Tetragonal CdMn4P4S from first principles

This crystal was modelled from CdTi4P4S (I4/mmm; itself a randomly generated crystal) by replacing Ti by Mn.

How was it computed?
PBEsol: plane-wave DFT (VASP), gave the structure
MACE-MPA-0: machine-learned potential, relaxed for itself

Computing times, on virtual CPUs of a shared server
Method | k-points | One run
PBEsol (VASP) | 7×7×7 | 2.1 min on 8 CPUs
MACE-MPA-0 | n/a | under 1 s on 1 CPU
One run is the wall time to compute the 10-atom cell from scratch, at fixed geometry with those k-points, plus any analysis of its bands, orbitals and charges, which differs between methods.

A machine-learned potential finds that this structure, once disturbed, distorts and gains at least 149 meV per atom. The density of states is a broadened average over interpolated bands, and can be 20% or more from the value at the Fermi level itself. The formation energy's elemental references include antiferromagnetic fcc Mn, orthorhombic P and the S8 molecule. The spins were started parallel, and another order may lie lower.

Where are the atoms?
data_CdMn4P4S
_symmetry_space_group_name_H-M 'I4/mmm'
_symmetry_Int_Tables_number 139
_cell_length_a 8.296
_cell_length_b 8.296
_cell_length_c 4.881
_cell_angle_alpha 90
_cell_angle_beta 90
_cell_angle_gamma 90
loop_
_atom_site_label
_atom_site_fract_x
_atom_site_fract_y
_atom_site_fract_z
P1 0.181 0.5 0
S1 0 0 0
Mn1 0 0.2934 0
Cd1 0 0 0.5

What does the calculation predict?
Formation energy (eV/atom): PBEsol gives 0.013, MACE-MPA-0 gives −0.044
Spin moment per atom (μB): PBEsol gives 1.18
Volume per atom (Å³): PBEsol gives 16.80, MACE-MPA-0 gives 17.85
Density of states at E_F (states/eV per atom): PBEsol gives 0.64

It has no band gap in PBEsol, and the states at the Fermi level are mainly Mn d.

What is known of its stability?
At 0 K, MACE-MPA-0 finds it unstable, with imaginary vibration at the zone centre (down to 100i cm⁻¹).